Relaxed point defects in Y2Ca2CuAu3Si4 (P-3m1)

Each is one defect in a periodic cell, named by the atoms that it adds and removes. Nearby atoms may have rearranged, and its site needn't be the most stable one. Unless it was free, the lattice is the bulk crystal's, which may come from another functional.

One Cu vacancy (Au18Ca12Cu5Si24Y12), relaxed in r2SCAN:
71
Lattice="8.3745 0 -8.2599 -4.1872 7.2525 -8.2599 4.1872 7.2525 8.2599" pbc="T T T"
Ca 6.277 3.632 -12.379
Ca 4.19 7.257 -12.396
Au 2.117 6.059 -10.281
Au 6.255 6.062 -10.275
Au 4.189 9.644 -10.296
Si 4.189 4.73 -10.227
Si 2.003 8.516 -10.233
Si 6.377 8.517 -10.232
Y 2.102 3.623 -8.256
Y -0.002 7.261 -8.256
Y 4.185 7.258 -8.265
Y 6.287 10.875 -8.262
Y 6.311 3.645 -8.229
Y 8.376 7.217 -8.229
Si 4.173 2.409 -6.296
Si 8.374 2.457 -6.336
Cu 0 4.835 -6.275
Si -2.011 6.001 -6.289
Si 2.015 5.994 -6.289
Si 6.315 6.024 -6.336
Si 0.014 9.662 -6.296
Si 8.374 9.686 -6.296
Si 4.192 9.764 -6.297
Cu 4.187 12.088 -6.275
Si 6.197 13.253 -6.297
Au 6.295 1.198 -6.22
Au 4.185 4.853 -6.219
Au -2.108 8.45 -6.219
Au 2.121 8.446 -6.235
Au 6.264 8.454 -6.22
Au 8.374 12.119 -6.235
Ca 4.181 0.003 -4.124
Ca 2.09 3.62 -4.119
Ca 6.286 3.628 -4.148
Ca 4.19 7.248 -4.137
Ca 8.374 7.247 -4.148
Ca 0.007 7.253 -4.119
Ca 2.094 10.872 -4.124
Ca 6.286 10.883 -4.124
Si 2.184 1.263 -1.967
Au -0.003 2.386 -2.016
Cu 4.183 2.418 -1.97
Si 4.188 4.724 -1.972
Si 0 4.835 -1.951
Si 8.374 4.835 -2.028
Au 2.122 6.057 -2.016
Au 6.258 6.055 -2.036
Au 10.49 6.058 -2.036
Si 2.002 8.513 -1.967
Si 6.374 8.513 -1.974
Si 10.372 8.517 -1.972
Au 4.189 9.642 -2.021
Cu 0.002 9.666 -1.97
Cu 8.377 9.673 -1.97
Si -0.002 11.981 -1.974
Si 4.187 12.088 -1.984
Au 2.068 13.309 -2.021
Y 2.062 3.643 0.031
Y 6.275 3.623 -0.002
Y 12.558 7.248 -0.005
Y 4.193 7.252 -0.005
Y 8.375 7.26 -0.002
Y 2.087 10.873 0.004
Si 2.06 6.024 1.924
Au 4.19 4.853 2.04
Si 6.36 5.993 1.963
Au 6.254 8.445 2.025
Au 2.111 8.454 2.041
Si 4.183 9.764 1.971
Ca 2.089 3.63 4.112
Ca 4.182 7.252 4.123
